Relaxed structures: Fd-3m La2Hf2O7(110) on Cc Ga2Se3(010)

1 cell of La2Hf2O7(110) on 2 of Ga2Se3(010), with [1-10] along [101]; the film is strained by +2.4% and +0.9% in the plane and −1.0% along its normal. The learned potential PET-MAD placed the film on the substrate, for up to three pairs of terminations. DFT then relaxed up to 6 Å on each side of the interface, with the rest of the substrate held and the rest of the film rigid, and the same atoms of each slab alone.

The strained slab of Fd-3m La2Hf2O7(110) alone (20 Hf, 20 La and 70 O atoms), relaxed in r2SCAN+rVV10:
110
Lattice="4.5158 6.3271 0 -8.7997 6.3271 0 0 0 33.6" pbc="T T F"
O -0.771 2.048 7.238
O 1.864 5.582 7.256
La 1.853 3.159 7.454
Hf 3.766 6.389 7.57
O -7.474 6.684 7.775
O -4.702 10.543 7.766
O -5.616 8.328 9.148
La -1.679 3.095 9.185
O 0.68 3.803 9.245
La 0.546 6.258 9.246
O -1.791 5.562 9.267
O 0.705 8.551 9.301
Hf -6.334 6.351 9.394
O 3.21 6.751 9.377
Hf -3.96 9.631 9.416
O -2.198 10.659 9.416
O -4.755 5.809 10.611
O -2.963 8.306 10.623
O -7.453 6.871 10.902
La -0.551 9.493 10.913
O -4.832 10.532 10.907
Hf -2.712 6.222 10.969
La 1.506 3.185 11.274
Hf 3.797 6.339 11.299
O -0.837 2.046 11.521
O -2.672 4.212 11.522
O 1.836 5.792 11.522
O -0.786 6.822 11.511
Hf -1.779 3.146 13.039
O 0.092 4.211 13.034
Hf 0.496 6.331 13.042
O -3.486 6.786 12.987
O -1.622 10.235 12.985
La -6.038 6.262 13.066
O 1.004 8.339 13.097
O -6.046 8.622 13.056
La -3.81 9.366 13.064
O -4.191 12.087 13.057
O -0.831 2.039 14.575
O -2.623 4.214 14.574
O 1.843 5.783 14.575
O -0.781 6.794 14.577
La 1.6 3.125 14.912
Hf -2.795 6.289 14.914
Hf 3.859 6.291 14.912
La -0.541 9.452 14.913
O -4.765 10.539 15.25
O -4.813 5.788 15.253
O -7.439 6.794 15.251
O -2.973 8.366 15.253
La -1.727 3.124 16.792
O 0.486 3.931 16.791
O -2.086 5.774 16.791
Hf -6.127 6.29 16.791
La 0.532 6.289 16.791
O 3.15 6.802 16.792
O -5.694 8.372 16.796
O 0.576 8.648 16.792
Hf -3.871 9.454 16.791
O -2.045 10.537 16.79
O -4.814 5.783 18.332
O -7.439 6.794 18.334
O -2.973 8.367 18.332
O -4.765 10.541 18.331
La 1.601 3.125 18.67
Hf -2.799 6.29 18.669
Hf 3.862 6.289 18.671
La -0.542 9.453 18.669
O -0.831 2.039 19.01
O -2.623 4.212 19.007
O 1.845 5.788 19.01
O -0.782 6.794 19.008
Hf -1.729 3.127 20.548
O 0.097 4.209 20.547
La -6.126 6.288 20.548
Hf 0.531 6.29 20.549
O -3.508 6.802 20.549
O -6.082 8.648 20.549
La -3.869 9.451 20.549
O -1.656 10.258 20.548
O -4.228 12.102 20.548
O 0.964 8.372 20.552
O -2.639 4.219 22.047
O -0.809 2.05 22.07
O 1.841 5.762 22.068
O -0.777 6.788 22.067
La 1.487 3.19 22.338
Hf 3.785 6.344 22.331
Hf -2.733 6.233 22.562
La -0.528 9.481 22.603
O -7.459 6.862 22.697
O -4.821 10.54 22.692
O -4.772 5.808 22.931
O -2.961 8.321 22.928
Hf -6.332 6.343 24.208
O 3.182 6.771 24.22
O 0.699 8.562 24.245
Hf -3.946 9.628 24.181
O -2.181 10.65 24.177
O -1.818 5.583 24.302
La 0.488 6.28 24.343
La -1.71 3.135 24.424
O 0.679 3.814 24.353
O -5.601 8.319 24.45
O -7.502 6.674 25.806
O -4.722 10.557 25.81
Hf 3.748 6.409 26.027
La 1.862 3.206 26.14
O 1.844 5.584 26.342
O -0.816 2.067 26.36
